Relaxed crystal structures

Sc3GaO6 (R-3), relaxed in HSE06:
{"group": "R-3", "cell": {"a": 8.762, "c": 10.232}, "sites": [["Sc", "18f", 0.0422, 0.2673, 0.2058], ["Ga", "3a", 0, 0, 0], ["Ga", "3b", 0, 0, 0.5], ["O", "18f", 0.0257, 0.2084, 0.4008], ["O", "18f", 0.0272, 0.1867, 0.8787]]}

Ca3WO6 (R-3), relaxed in HSE06:
{"group": "R-3", "cell": {"a": 9.354, "c": 10.997}, "sites": [["Ca", "18f", 0.0412, 0.2692, 0.2063], ["W", "3a", 0, 0, 0], ["W", "3b", 0, 0, 0.5], ["O", "18f", 0.0261, 0.1767, 0.8967], ["O", "18f", 0.0286, 0.1848, 0.4043]]}
